Relaxed point defects in CH2ON (P21/c)

Each is one defect in a periodic cell, named by the atoms that it adds and removes. Nearby atoms may have rearranged, and its site needn't be the most stable one. Unless it was free, the lattice is the bulk crystal's, which may come from another functional.

N in place of one H atom (C24H47N25O24, charge +2), loosely relaxed in r2SCAN+rVV10:
120
Lattice="6.2644 0 -6.2495 0 10.1076 0 9.7439 0 6.8252" pbc="T T T"
C 6.682 1.958 -5.679
N 6.692 3.232 -5.681
H 7.397 3.803 -5.193
C 7.531 1.026 -4.936
N 7.235 9.955 -4.725
N 8.854 1.594 -4.258
H 4.256 4.902 -4.233
O 8.962 2.811 -4.118
H 4.579 8.659 -4.13
O 4.367 0.633 -3.921
O 9.664 0.768 -3.857
C 5.202 6.777 -3.682
N 5.277 8.08 -3.669
H 6.011 6.266 -3.167
H 6.068 8.545 -3.212
H 5.501 1.562 -2.847
H 5.525 3.855 -2.79
H 10.96 1.534 -2.664
H 10.921 3.81 -2.648
N 6.272 2.023 -2.344
C 6.347 3.334 -2.305
N 11.706 2.004 -2.157
C 11.742 3.313 -2.141
O 7.259 9.471 -2.033
H 7 1.457 -1.91
C 1.984 4.057 -1.885
H 1.973 5.135 -1.94
O 2.582 7.362 -1.937
O 7.939 7.395 -1.768
N 2.739 8.599 -1.778
H 12.436 1.44 -1.727
C 7.331 4.118 -1.728
H 7.296 5.197 -1.728
H 12.621 5.209 -1.554
N 8.099 8.631 -1.593
C 12.688 4.132 -1.542
N 3.018 3.538 -1.158
H 3.881 0.066 -1.083
N 8.421 3.591 -1.083
C 3.834 9.094 -1.105
O 3.124 2.289 -0.962
O 8.585 2.341 -0.987
H 9.234 0.086 -0.864
N 13.767 3.645 -0.863
H 4.126 6.409 -0.907
C 9.192 9.115 -0.91
O 13.948 2.405 -0.734
O 3.872 4.344 -0.668
H 9.449 6.424 -0.701
O 9.272 4.394 -0.585
N 4.853 6.98 -0.48
C 4.794 8.287 -0.506
O 14.591 4.481 -0.362
C 10.129 8.298 -0.28
N 10.166 6.993 -0.25
H 0.259 6.619 -0.127
H 0.192 8.899 -0.135
H 5.611 6.522 0.047
H 5.608 8.797 0.004
H 5.133 1.22 0.34
H 5.091 3.5 0.339
H 10.91 6.523 0.291
H 10.933 8.797 0.254
H 10.457 1.192 0.547
H 10.437 3.473 0.495
H 15.641 1.477 0.568
H 15.704 3.731 0.571
C 5.931 1.733 0.872
N 5.844 3.041 0.872
N 11.187 3.018 1.031
O 1.479 5.623 0.997
C 11.257 1.712 1.066
O 6.798 5.692 1.123
O 2.239 7.672 1.138
H 6.572 3.609 1.302
O 12.076 5.665 1.358
N 2.35 6.454 1.401
H 6.871 9.965 1.429
C 6.894 0.936 1.47
H 11.903 3.592 1.474
O 7.458 7.763 1.475
N 7.624 6.522 1.613
C 12.215 0.922 1.692
O 12.759 7.73 1.695
H 12.18 9.951 1.683
N 12.912 6.489 1.849
C 3.422 5.987 2.128
N 7.964 1.452 2.156
H 3.48 4.913 2.201
H 3.607 8.644 2.232
O 8.116 2.695 2.298
H 8.771 4.946 2.295
C 8.708 6.025 2.296
N 13.279 1.442 2.383
O 13.435 2.691 2.497
C 13.975 5.98 2.548
H 8.978 8.713 2.534
O 8.807 0.635 2.646
C 4.338 6.833 2.741
N 4.341 8.144 2.731
C 9.649 6.832 2.928
N 9.695 8.137 2.973
H 5.143 6.368 3.305
H 5.066 8.644 3.266
H 10.456 6.324 3.449
H 10.441 8.596 3.514
H 9.966 1.505 3.724
H 9.998 3.783 3.752
N 10.698 1.959 4.287
C 10.783 3.267 4.301
O 6.278 9.447 4.349
O 11.639 9.432 4.595
H 11.416 1.385 4.726
O 6.981 7.391 4.695
N 7.127 8.634 4.836
C 8.193 9.155 5.521
H 8.217 0.126 5.552
H 8.527 6.477 5.746
C 9.159 8.367 6.141
N 9.24 7.063 6.176

N in place of one H atom (C24H47N25O24, charge -2), loosely relaxed in r2SCAN+rVV10:
120
Lattice="6.2644 0 -6.2495 0 10.1076 0 9.7439 0 6.8252" pbc="T T T"
C 6.797 1.704 -5.573
N 6.736 3.015 -5.619
H 7.468 3.579 -5.196
C 7.758 0.909 -4.983
H 7.698 9.941 -4.978
N 8.848 1.409 -4.323
O 9.031 2.648 -4.202
H 4.539 8.582 -4.136
O 4.373 0.599 -3.955
O 9.692 0.585 -3.845
C 5.16 6.704 -3.693
N 5.269 8.01 -3.717
H 6.072 8.47 -3.251
H 5.962 6.181 -3.178
H 5.918 3.503 -3.032
H 10.964 1.502 -2.835
H 10.997 3.767 -2.849
H 5.487 1.483 -2.525
O 7.32 9.343 -2.509
N 11.707 1.96 -2.296
C 11.776 3.264 -2.291
C 6.444 3.162 -2.145
O 2.537 7.506 -1.874
H 12.418 1.398 -1.838
N 6.015 1.943 -1.77
H 7.455 5.058 -1.834
O 7.9 7.328 -1.835
N 8.057 8.589 -1.811
O 12.507 9.411 -1.841
H 12.658 5.142 -1.672
N 2.693 8.758 -1.72
C 7.46 3.996 -1.631
C 12.704 4.065 -1.635
N 3.001 3.785 -1.306
H 3.866 0.234 -1.058
O 3.162 2.545 -1.133
C 3.785 9.265 -1.089
H 9.004 0.136 -1.024
N 8.552 3.556 -1.013
C 9.021 9.161 -1.027
N 13.725 3.577 -0.892
H 4.123 6.577 -0.898
O 8.78 2.307 -0.816
O 3.839 4.617 -0.839
N 6.075 1.175 -0.704
O 13.895 2.334 -0.725
H 9.461 6.445 -0.709
O 9.443 4.437 -0.585
N 4.859 7.165 -0.509
C 4.783 8.474 -0.541
O 14.532 4.408 -0.337
N 10.102 7.111 -0.272
C 9.952 8.418 -0.323
H 0.213 8.865 -0.176
H 0.24 6.587 -0.099
H 5.61 9.028 -0.105
H 5.64 6.717 -0.01
H 10.682 8.983 0.248
H 5.29 3.592 0.276
H 10.848 6.712 0.306
H 10.467 3.478 0.41
H 10.428 1.192 0.547
C 6.064 1.749 0.684
H 15.719 3.471 0.685
H 15.72 1.193 0.758
N 5.948 3.15 0.913
O 1.411 5.655 0.94
H 5.12 1.292 1.045
C 11.25 1.697 1.046
N 11.212 2.999 0.965
H 6.829 3.644 0.956
O 6.801 5.849 1.023
O 2.128 7.706 1.277
C 7.139 1.036 1.438
H 11.937 3.552 1.413
O 11.992 5.662 1.385
N 2.283 6.457 1.411
H 7.161 10.067 1.367
N 7.608 6.634 1.607
O 7.439 7.887 1.556
C 12.196 0.901 1.683
O 12.739 7.7 1.719
H 12.125 9.933 1.709
N 12.861 6.448 1.877
H 3.411 4.858 2.067
C 3.36 5.936 2.062
N 8.106 1.535 2.158
H 8.705 5.006 2.249
N 13.273 1.403 2.346
C 8.655 6.085 2.294
H 3.67 8.619 2.288
O 13.461 2.652 2.45
O 8.308 2.792 2.377
H 13.913 4.841 2.638
C 13.91 5.918 2.572
H 9.032 8.827 2.614
O 8.962 0.684 2.74
C 4.315 6.728 2.678
N 4.382 8.038 2.726
C 9.603 6.862 2.938
N 9.708 8.17 3.013
H 5.116 6.206 3.192
H 5.122 8.49 3.276
H 10.395 6.318 3.444
H 10.461 8.582 3.576
H 9.95 1.615 3.671
H 9.917 3.902 3.671
N 10.681 2.125 4.233
C 10.727 3.432 4.222
H 11.418 1.608 4.705
O 11.556 9.568 4.659
C 11.667 4.256 4.819
H 11.617 5.332 4.773
O 6.943 7.36 4.782
N 7.095 8.61 4.906
H 8.227 0.1 5.549
C 8.169 9.13 5.571
H 8.496 6.44 5.795
N 9.219 7.032 6.202
C 9.139 8.342 6.162

N in place of one H atom (C24H47N25O24, charge +1, atomic moments summing to 0.7 μB), loosely relaxed in r2SCAN+rVV10:
120
Lattice="6.2644 0 -6.2495 0 10.1076 0 9.7439 0 6.8252" pbc="T T T"
C 6.66 2.002 -5.662
N 6.665 3.278 -5.689
H 7.361 3.881 -5.216
C 7.569 1.136 -4.921
N 7.312 10.021 -4.782
N 8.796 1.653 -4.237
O 8.909 2.868 -4.086
H 4.593 8.616 -4.126
O 4.439 0.645 -4.014
O 9.601 0.801 -3.855
C 5.22 6.734 -3.7
N 5.305 8.04 -3.682
H 6.027 6.216 -3.19
H 6.078 8.496 -3.187
H 5.496 1.58 -2.87
H 5.522 3.873 -2.797
H 10.946 1.547 -2.641
H 10.916 3.827 -2.63
N 6.272 2.035 -2.367
C 6.344 3.349 -2.316
N 11.694 2.017 -2.138
C 11.737 3.327 -2.128
O 7.269 9.515 -2.091
H 6.979 1.454 -1.917
C 1.968 4.036 -1.873
H 1.974 5.114 -1.948
O 2.575 7.38 -1.887
H 12.427 1.448 -1.718
C 7.327 4.131 -1.739
H 7.288 5.21 -1.73
O 7.929 7.444 -1.747
N 2.747 8.623 -1.749
H 12.635 5.222 -1.567
N 8.103 8.684 -1.594
C 12.69 4.145 -1.546
H 3.892 0.099 -1.094
N 2.991 3.519 -1.13
N 8.417 3.604 -1.089
C 3.836 9.128 -1.095
O 8.58 2.354 -1.001
H 9.211 0.148 -0.855
O 3.063 2.271 -0.893
N 13.764 3.649 -0.878
H 4.123 6.46 -0.893
C 9.171 9.179 -0.902
O 13.947 2.409 -0.728
O 3.864 4.312 -0.663
H 9.453 6.501 -0.712
O 9.262 4.4 -0.585
N 4.867 7.018 -0.481
C 4.806 8.328 -0.513
O 14.607 4.483 -0.393
N 10.182 7.061 -0.274
C 10.119 8.368 -0.291
H 0.198 8.919 -0.163
H 0.27 6.653 -0.137
H 5.631 8.836 -0.022
H 5.619 6.558 0.051
H 10.924 8.871 0.238
H 5.145 1.179 0.344
H 5.092 3.46 0.35
H 10.92 6.593 0.271
H 10.424 3.455 0.515
H 15.664 3.758 0.546
H 10.453 1.173 0.582
H 15.625 1.488 0.604
C 5.941 1.695 0.877
N 5.844 3.006 0.884
O 1.492 5.595 0.992
C 11.257 1.699 1.087
N 11.176 3.007 1.052
O 6.79 5.654 1.12
O 2.197 7.65 1.226
H 6.567 3.583 1.31
O 12.085 5.657 1.329
N 2.354 6.424 1.445
H 6.883 9.928 1.427
C 6.906 0.899 1.466
H 11.893 3.595 1.474
O 7.455 7.716 1.505
N 7.626 6.471 1.633
C 12.229 0.912 1.688
O 12.776 7.71 1.707
H 12.196 9.94 1.678
N 12.93 6.464 1.842
N 7.968 1.416 2.157
H 3.482 4.885 2.226
C 3.42 5.956 2.155
H 3.632 8.596 2.218
N 13.302 1.44 2.34
O 8.116 2.662 2.3
H 8.746 4.885 2.32
C 8.694 5.963 2.314
O 13.45 2.69 2.482
C 13.991 5.946 2.528
H 8.992 8.64 2.535
H 14.011 4.868 2.563
O 8.814 0.607 2.655
C 4.356 6.797 2.738
N 4.379 8.108 2.707
C 9.649 6.759 2.928
N 9.717 8.068 2.963
H 5.103 8.609 3.241
H 5.167 6.333 3.29
H 10.457 6.246 3.441
H 10.462 8.522 3.507
H 9.952 1.488 3.714
H 9.999 3.766 3.743
N 10.682 1.938 4.291
C 10.77 3.244 4.304
O 6.272 9.47 4.338
O 11.639 9.442 4.598
H 11.395 1.349 4.721
O 6.97 7.414 4.713
N 7.119 8.66 4.847
C 8.179 9.175 5.535
H 8.204 0.146 5.559
H 8.539 6.502 5.731
C 9.15 8.394 6.137
N 9.25 7.088 6.163

N in place of one H atom (C24H47N25O24, charge -1, atomic moments summing to 0.7 μB), loosely relaxed in r2SCAN+rVV10:
120
Lattice="6.2644 0 -6.2495 0 10.1076 0 9.7439 0 6.8252" pbc="T T T"
N 6.734 3.015 -5.588
C 6.803 1.705 -5.549
H 7.47 3.586 -5.18
C 7.773 0.91 -4.967
H 7.727 9.941 -4.981
N 8.861 1.414 -4.312
O 9.013 2.657 -4.154
H 4.535 8.594 -4.135
O 4.425 0.645 -3.871
C 5.16 6.718 -3.696
N 5.264 8.024 -3.715
H 5.964 6.2 -3.182
H 6.065 8.48 -3.246
H 10.987 1.512 -2.856
H 5.76 3.649 -2.943
H 11.027 3.779 -2.857
H 5.455 1.511 -2.601
O 7.343 9.338 -2.475
N 11.715 1.966 -2.293
C 11.795 3.272 -2.286
C 6.364 3.242 -2.136
H 7.495 5.052 -1.976
O 2.523 7.484 -1.868
H 12.421 1.394 -1.837
N 5.978 1.978 -1.833
O 7.927 7.322 -1.811
N 8.085 8.582 -1.784
O 12.519 9.419 -1.849
C 7.412 4.013 -1.691
H 12.683 5.148 -1.668
N 2.683 8.732 -1.719
C 12.719 4.071 -1.627
N 2.999 3.741 -1.303
O 3.143 2.497 -1.123
C 3.772 9.241 -1.081
H 9.07 0.126 -1.037
H 3.828 0.21 -1.049
N 8.497 3.548 -1.002
C 9.071 9.154 -1.026
N 13.737 3.571 -0.878
H 4.111 6.555 -0.9
N 6.098 1.209 -0.778
O 8.657 2.321 -0.768
O 3.857 4.561 -0.847
O 13.896 2.328 -0.716
H 9.451 6.489 -0.729
O 9.387 4.398 -0.64
N 4.849 7.14 -0.511
C 4.769 8.447 -0.534
O 14.546 4.397 -0.327
N 10.126 7.098 -0.271
C 10 8.406 -0.326
H 0.213 8.865 -0.164
H 0.237 6.587 -0.095
H 5.598 8.984 -0.083
H 5.633 6.692 -0.016
H 10.746 8.96 0.236
H 5.233 3.633 0.298
H 10.863 6.672 0.3
H 10.495 3.425 0.47
H 10.495 1.144 0.596
C 6.042 1.777 0.632
H 15.722 3.469 0.706
H 15.73 1.191 0.779
H 5.076 1.295 0.897
N 5.92 3.153 0.873
N 11.251 2.977 1.005
O 1.415 5.646 0.958
O 6.827 5.823 0.993
C 11.305 1.674 1.088
H 6.774 3.663 1.056
O 2.128 7.699 1.296
C 7.09 1.036 1.392
H 11.958 3.561 1.445
O 11.997 5.657 1.377
N 2.286 6.452 1.423
H 7.082 10.065 1.359
O 7.441 7.871 1.517
N 7.618 6.622 1.586
C 12.263 0.901 1.733
O 12.727 7.701 1.717
H 12.21 9.932 1.761
N 12.858 6.452 1.872
N 8.078 1.544 2.084
H 3.433 4.858 2.052
C 3.376 5.936 2.06
O 8.292 2.805 2.252
H 8.707 5.01 2.273
C 8.659 6.089 2.293
H 3.678 8.613 2.288
O 3.467 0.598 2.382
N 13.319 1.429 2.407
O 13.485 2.681 2.507
H 13.92 4.855 2.624
C 13.912 5.932 2.565
H 9.005 8.816 2.587
O 8.907 0.71 2.697
C 4.334 6.729 2.671
N 4.397 8.038 2.722
C 9.598 6.874 2.942
N 9.69 8.182 3.002
H 5.144 6.21 3.175
H 5.138 8.492 3.271
H 10.387 6.342 3.465
H 10.437 8.608 3.566
H 9.918 1.622 3.668
H 9.919 3.906 3.68
N 10.653 2.111 4.236
C 10.717 3.418 4.233
O 11.561 9.549 4.648
H 11.376 1.574 4.707
C 11.668 4.228 4.834
H 11.634 5.306 4.786
O 6.95 7.366 4.776
N 7.102 8.615 4.902
H 8.229 0.105 5.557
C 8.174 9.134 5.572
H 8.496 6.449 5.792
N 9.219 7.034 6.205
C 9.142 8.344 6.168

N in place of one O atom (C24H48N25O23, charge +1), loosely relaxed in r2SCAN+rVV10:
120
Lattice="6.2644 0 -6.2495 0 10.1076 0 9.7439 0 6.8252" pbc="T T T"
C 6.856 1.863 -5.598
N 6.809 3.172 -5.597
H 7.554 3.686 -5.132
O 7.839 5.897 -5.121
C 7.804 1.051 -4.993
H 7.745 10.084 -5.019
N 8.398 6.86 -4.589
N 8.864 1.543 -4.297
O 9.051 2.781 -4.158
H 4.562 8.52 -4.168
O 4.421 0.503 -4.047
O 9.692 0.717 -3.767
C 5.147 6.632 -3.682
N 5.259 7.94 -3.706
H 6.012 8.39 -3.173
H 9.036 5.537 -3.065
H 5.92 6.116 -3.118
C 9.046 6.628 -3.141
C 10.443 7.162 -3.137
H 5.552 1.393 -2.941
H 10.924 1.676 -2.765
H 5.48 3.67 -2.809
H 11.006 3.951 -2.786
H 11.236 6.532 -2.742
N 6.287 1.861 -2.39
C 6.315 3.17 -2.325
N 11.686 2.125 -2.246
C 11.788 3.431 -2.239
N 8.145 7.136 -2.178
O 7.277 9.206 -2.185
H 7.038 1.318 -1.973
C 2.032 4.129 -1.987
O 2.549 7.41 -1.88
H 12.398 1.554 -1.797
N 8.233 8.445 -1.838
N 2.729 8.655 -1.787
C 7.266 3.981 -1.722
H 7.174 5.057 -1.678
H 12.743 5.288 -1.664
C 12.755 4.21 -1.623
N 3.08 3.619 -1.276
H 3.866 0.143 -1.133
O 3.242 2.374 -1.141
N 8.383 3.485 -1.116
C 3.803 9.173 -1.109
O 8.586 2.246 -1.011
C 9.172 8.936 -1.006
N 13.799 3.687 -0.915
H 9.118 10.009 -0.868
O 13.944 2.441 -0.784
H 4.064 6.485 -0.8
O 9.244 4.313 -0.659
O 3.905 4.433 -0.742
H 9.529 6.229 -0.656
C 4.738 8.382 -0.464
N 4.773 7.071 -0.362
C 10.107 8.159 -0.306
H 0.271 6.685 -0.207
N 10.216 6.861 -0.234
H 0.241 8.96 -0.199
H 5.557 8.903 0.026
H 5.516 6.622 0.191
H 5.123 1.19 0.324
H 5.066 3.471 0.322
H 10.83 8.709 0.293
H 10.454 3.352 0.413
H 10.936 6.433 0.386
H 10.499 1.076 0.452
H 15.79 1.372 0.697
H 15.814 3.653 0.695
C 5.929 1.709 0.838
N 5.831 3.015 0.836
N 11.205 2.904 0.949
C 11.294 1.597 0.978
O 2.094 8.017 1.234
H 6.547 3.589 1.275
O 6.62 5.709 1.315
C 6.91 0.92 1.418
H 11.911 3.485 1.395
O 12.021 5.556 1.359
H 6.894 9.95 1.374
O 7.392 7.756 1.547
C 12.257 0.81 1.592
H 12.22 9.839 1.574
N 7.527 6.508 1.721
O 12.746 7.609 1.671
N 12.883 6.364 1.84
N 7.982 1.439 2.086
O 8.132 2.684 2.231
N 13.32 1.321 2.283
O 13.463 2.566 2.428
H 8.642 4.912 2.394
C 8.62 5.99 2.351
C 13.928 5.842 2.543
H 8.983 8.679 2.507
H 3.782 9.07 2.492
O 8.843 0.631 2.565
H 13.934 4.764 2.6
N 4.471 8.37 2.831
C 9.61 6.784 2.916
N 9.706 8.092 2.921
H 5.401 8.75 3.148
H 10.419 6.263 3.419
H 10.469 8.542 3.444
H 10.006 1.569 3.648
H 10.032 3.848 3.68
N 10.746 2.026 4.197
C 10.824 3.334 4.216
O 6.379 9.571 4.243
O 11.654 9.464 4.505
H 11.466 1.458 4.638
O 6.974 7.5 4.695
H 11.745 5.207 4.803
N 7.17 8.742 4.811
H 8.279 0.217 5.526
C 8.218 9.247 5.519
H 8.517 6.547 5.726
O 8.371 4.501 5.851
N 9.235 7.136 6.144
C 9.172 8.446 6.123

N in place of one O atom (C24H48N25O23, charge -1), loosely relaxed in r2SCAN+rVV10:
120
Lattice="6.2644 0 -6.2495 0 10.1076 0 9.7439 0 6.8252" pbc="T T T"
C 6.865 1.679 -5.689
N 6.752 2.984 -5.724
H 7.427 3.63 -5.302
N 7.629 5.65 -5.251
C 7.83 0.899 -5.072
H 7.804 9.927 -5.098
N 8.889 1.427 -4.39
O 9.034 2.676 -4.271
H 4.281 4.923 -4.257
H 4.569 8.669 -4.059
O 4.437 0.656 -4.001
C 5.187 6.786 -3.631
N 5.264 8.092 -3.593
H 5.983 6.265 -3.109
H 6.021 8.545 -3.067
H 5.628 1.614 -3.001
H 5.721 3.895 -3.02
H 10.856 1.574 -2.836
H 10.911 3.854 -2.774
N 6.382 2.064 -2.466
C 6.49 3.371 -2.461
N 11.611 2.015 -2.293
C 11.708 3.323 -2.26
H 7.071 1.479 -1.997
C 2.062 4.12 -1.99
H 2.012 5.198 -1.979
O 7.18 9.517 -1.988
H 12.316 1.408 -1.871
H 7.43 5.234 -1.876
O 2.555 7.419 -1.877
O 12.488 9.545 -1.869
C 7.441 4.157 -1.829
C 12.678 4.101 -1.653
H 12.659 5.181 -1.66
N 2.697 8.663 -1.72
O 7.845 7.46 -1.591
N 8.029 8.705 -1.49
N 3.143 3.601 -1.337
O 3.301 2.352 -1.221
N 8.471 3.634 -1.103
O 8.612 2.384 -0.968
N 13.749 3.566 -0.99
C 3.737 9.17 -0.993
H 3.76 0.14 -0.947
H 9.18 0.183 -0.865
O 13.884 2.312 -0.877
O 4.003 4.402 -0.848
H 4.07 6.496 -0.814
C 9.118 9.214 -0.846
O 9.299 4.438 -0.564
H 9.426 6.545 -0.621
N 4.781 7.069 -0.368
C 4.688 8.376 -0.374
C 10.087 8.425 -0.25
N 10.147 7.118 -0.191
H 0.111 8.895 -0.068
H 5.145 3.465 0.219
H 5.533 6.614 0.166
H 5.474 8.889 0.171
H 10.912 8.943 0.229
H 5.185 1.184 0.27
H 10.914 6.663 0.322
H 10.481 3.49 0.444
H 0.662 6.219 0.446
H 10.535 1.209 0.469
H 15.827 1.14 0.609
H 15.734 3.408 0.553
C 5.98 1.707 0.793
N 5.896 3.016 0.758
C 11.33 1.73 0.994
N 11.241 3.038 0.971
O 6.768 5.667 1.136
H 6.6 3.601 1.203
C 6.938 0.919 1.41
H 11.949 3.623 1.41
O 12.065 5.7 1.385
O 2.08 7.762 1.397
H 6.897 9.949 1.404
N 2.196 6.48 1.508
O 7.435 7.729 1.531
C 12.287 0.94 1.61
H 12.258 9.97 1.584
N 7.587 6.484 1.675
O 12.719 7.758 1.804
N 12.902 6.513 1.905
N 8.003 1.44 2.085
O 8.155 2.689 2.214
H 3.317 4.889 2.228
C 3.287 5.966 2.211
N 13.344 1.459 2.3
O 3.473 0.623 2.37
O 13.498 2.709 2.421
H 8.65 4.902 2.446
C 8.621 5.98 2.407
H 3.618 8.625 2.377
O 8.856 0.637 2.582
C 13.973 6 2.573
H 8.948 8.651 2.589
C 4.244 6.752 2.796
N 4.352 8.072 2.808
C 9.558 6.773 3.053
N 9.649 8.079 3.054
H 5.045 6.234 3.315
H 5.097 8.526 3.348
H 10.327 6.262 3.624
H 10.386 8.535 3.607
H 10.007 1.576 3.652
H 10.035 3.858 3.724
N 10.765 2.026 4.182
C 10.842 3.334 4.227
H 11.475 1.44 4.616
O 11.616 9.481 4.579
O 6.851 7.456 4.736
N 7.061 8.704 4.9
H 8.162 0.142 5.625
C 8.112 9.171 5.592
H 8.425 6.605 5.742
O 8.343 4.357 5.757
C 9.079 8.339 6.22
N 9.189 7.054 6.253
